Relaxed point defects in ScS3Cu3 (R-3)

Each is one defect in a periodic cell, named by the atoms that it adds and removes. Nearby atoms may have rearranged, and its site needn't be the most stable one. Unless it was free, the lattice is the bulk crystal's, which may come from another functional.

One interstitial H atom (Cu24HS24Sc8, charge +1), relaxed in r2SCAN:
57
Lattice="-6.5331 -3.7719 6.1507 0 7.5437 6.1507 -6.5331 3.7719 -6.1507" pbc="T T T"
Sc -6.631 3.769 -2.967
S -7.604 1.925 -1.565
S -4.394 3.819 -1.606
S -7.642 5.681 -1.58
Cu -5.442 1.918 -0.762
Cu -5.447 5.673 -0.784
Cu -8.706 3.837 -0.747
Cu -4.379 -0.014 0.803
Cu -7.614 1.902 0.803
Cu -1.114 1.892 0.75
Cu -10.887 3.799 0.788
Cu -4.363 3.798 0.797
Cu -7.643 5.696 0.847
Cu -4.38 7.615 0.789
Cu -7.645 9.461 0.788
H -11.404 0.879 0.905
S -2.184 0.053 1.625
S -11.977 1.892 1.607
S -5.424 1.879 1.614
S -8.748 3.789 1.635
S -2.224 3.77 1.615
S -5.438 5.721 1.597
S -8.714 7.556 1.628
S -8.696 0.105 1.675
S -5.563 9.447 1.685
Sc -9.807 5.692 3.049
Sc -6.523 0.023 3.058
Sc -3.283 1.915 3.082
Sc -3.302 5.661 3.082
Sc -6.54 7.526 3.102
Sc -9.738 1.941 3.202
S -7.618 -1.86 4.539
S -10.893 3.789 4.532
S -7.647 5.67 4.548
S -4.358 0.066 4.564
S -7.628 1.884 4.582
S -4.348 3.796 4.556
S -1.161 5.695 4.551
S -10.897 7.501 4.644
S -4.384 7.536 4.561
Cu -5.431 -1.848 5.031
Cu -12.077 5.644 5.256
Cu -8.644 7.582 5.296
Cu -8.739 0.027 5.365
Cu -5.437 1.912 5.363
Cu -8.77 3.804 5.392
Cu -2.225 3.801 5.394
Cu -5.465 5.679 5.36
Cu -2.195 7.563 5.373
Cu -10.268 6.422 6.82
Cu -7.668 5.685 6.944
Cu -7.64 1.871 6.956
Cu -4.372 3.766 6.968
S -5.449 1.914 7.771
S -8.699 3.738 7.769
S -5.514 5.653 7.759
Sc -6.564 3.768 9.236

One interstitial H atom (Cu24HS24Sc8, charge -1), loosely relaxed in r2SCAN:
57
Lattice="-6.5331 -3.7719 6.1507 0 7.5437 6.1507 -6.5331 3.7719 -6.1507" pbc="T T T"
Sc -6.476 3.803 -3.103
S -7.574 1.907 -1.614
S -4.348 3.826 -1.624
S -7.61 5.639 -1.616
Cu -5.426 1.911 -0.823
Cu -8.732 3.796 -0.831
Cu -5.422 5.683 -0.801
Cu -10.978 0.002 0.747
Cu -7.635 1.817 0.72
Cu -4.275 -0.029 0.79
Cu -1.053 1.876 0.796
Cu -10.911 3.807 0.787
Cu -4.326 3.804 0.772
Cu -7.589 5.679 0.764
Cu -4.331 7.531 0.791
Cu -7.616 9.419 0.781
S -8.809 -0.164 1.52
S -5.325 1.851 1.539
S -8.764 3.829 1.543
S -2.121 0.029 1.617
S -11.913 1.879 1.625
S -5.419 5.689 1.607
S -8.674 7.52 1.606
S -5.484 9.406 1.598
S -2.211 3.729 1.656
H -7.674 1.753 2.554
Sc -6.666 0.212 3.04
Sc -9.523 1.856 3.032
Sc -3.265 1.868 3.102
Sc -9.799 5.659 3.075
Sc -3.261 5.651 3.082
Sc -6.529 7.543 3.084
S -7.576 -1.847 4.541
S -4.395 0.03 4.521
S -10.833 3.785 4.526
S -7.626 5.678 4.528
S -10.895 7.539 4.528
S -4.355 7.516 4.542
S -4.319 3.786 4.556
S -1.107 5.698 4.554
S -7.617 1.869 4.854
Cu -11.967 5.669 5.335
Cu -8.689 7.545 5.313
Cu -5.449 -1.861 5.379
Cu -8.725 -0.035 5.379
Cu -5.38 1.893 5.367
Cu -8.729 3.831 5.373
Cu -2.176 3.779 5.362
Cu -5.444 5.685 5.377
Cu -2.159 7.57 5.354
Cu -7.564 5.568 6.946
Cu -4.342 3.764 6.955
Cu -7.635 1.863 7.144
S -5.417 1.934 7.803
S -8.699 3.75 7.815
S -5.458 5.671 7.773
Sc -6.523 3.819 9.237

One interstitial H atom (Cu24HS24Sc8, atomic moments summing to 0.8 μB), loosely relaxed in r2SCAN:
57
Lattice="-6.5331 -3.7719 6.1507 0 7.5437 6.1507 -6.5331 3.7719 -6.1507" pbc="T T T"
Sc -6.583 3.738 -3.025
S -4.389 3.799 -1.584
S -7.636 5.632 -1.594
S -7.627 1.837 -1.549
Cu -5.458 1.877 -0.783
Cu -8.719 3.772 -0.794
Cu -5.432 5.683 -0.801
Cu -4.365 -0.008 0.794
Cu -7.593 1.876 0.797
Cu -1.062 1.868 0.799
Cu -10.891 3.731 0.794
Cu -4.336 3.769 0.798
Cu -7.634 5.638 0.79
Cu -4.385 7.522 0.804
Cu -7.62 9.453 0.777
Cu -10.814 -0.152 1.01
S -2.174 0.034 1.62
S -11.915 1.768 1.587
S -5.398 1.867 1.619
S -8.747 3.754 1.608
S -2.193 3.756 1.613
S -5.444 5.662 1.616
S -8.678 7.508 1.578
S -8.614 0.079 1.717
S -5.562 9.373 1.699
Sc -9.814 5.668 2.998
Sc -6.474 0.011 3.103
Sc -9.79 1.913 3.135
Sc -3.264 1.891 3.094
Sc -3.25 5.661 3.074
Sc -6.568 7.497 3.126
S -10.891 7.714 4.215
S -10.887 3.819 4.547
S -7.587 -1.865 4.554
S -4.365 0.036 4.564
S -7.62 1.87 4.564
S -4.302 3.792 4.557
S -7.668 5.669 4.552
S -1.035 5.714 4.573
S -4.362 7.513 4.552
Cu -2.146 3.815 5.337
Cu -5.472 5.674 5.345
Cu -5.432 -1.939 5.386
Cu -8.726 0.016 5.355
Cu -5.425 1.906 5.359
Cu -8.735 3.742 5.351
Cu -11.743 5.873 5.367
Cu -2.161 7.561 5.359
Cu -8.912 7.378 5.469
H -10.172 6.278 6.151
Cu -4.344 3.749 6.938
Cu -7.618 5.644 6.946
Cu -7.649 1.871 6.95
S -5.453 1.889 7.731
S -8.723 3.753 7.738
S -5.489 5.659 7.722
Sc -6.579 3.801 9.187
